Relaxed structures from a DFT study of ZrCl4 (P2/c)

They can include metastable forms and reference structures, such as a clean host or a free molecule. Learned potentials proposed many of the starting structures, and made any amorphous part.

A crystal (ZrCl4), relaxed in rev-vdW-DF2:
{"group": "P2/c", "cell": {"a": 6.344, "b": 7.429, "c": 6.229, "beta": 108.78}, "sites": [["Cl", "4g", 0.2436, 0.3655, 0.5169], ["Cl", "4g", 0.2708, 0.1082, 0.0035], ["Zr", "2f", 0.5, 0.166, 0.75]]}
